Relaxed surfaces of BiNb7 (P4/nmm)

Miller indices refer to the conventional cell with roughly a = 3.4 Å, c = 27.9 Å. A slab's termination, or an adsorbate's site, needn't be the most stable one. Unless it was free, the lattice is the bulk crystal's, which may come from another functional.

A (001) slab (2 Bi and 14 Nb atoms), relaxed in r2SCAN:
16
Lattice="3.3681 0 0 0 3.3681 0 0 0 39.2585" pbc="T T F"
Bi 2.526 2.526 7.391
Nb 0.842 0.842 9.251
Nb 2.526 2.526 10.733
Nb 0.842 0.842 12.334
Nb 2.526 2.526 13.993
Nb 0.842 0.842 15.576
Nb 2.526 2.526 17.205
Nb 0.842 0.842 18.831
Nb 2.526 2.526 20.428
Nb 0.842 0.842 22.054
Nb 2.526 2.526 23.682
Nb 0.842 0.842 25.265
Nb 2.526 2.526 26.924
Nb 0.842 0.842 28.526
Nb 2.526 2.526 30.008
Bi 0.842 0.842 31.868
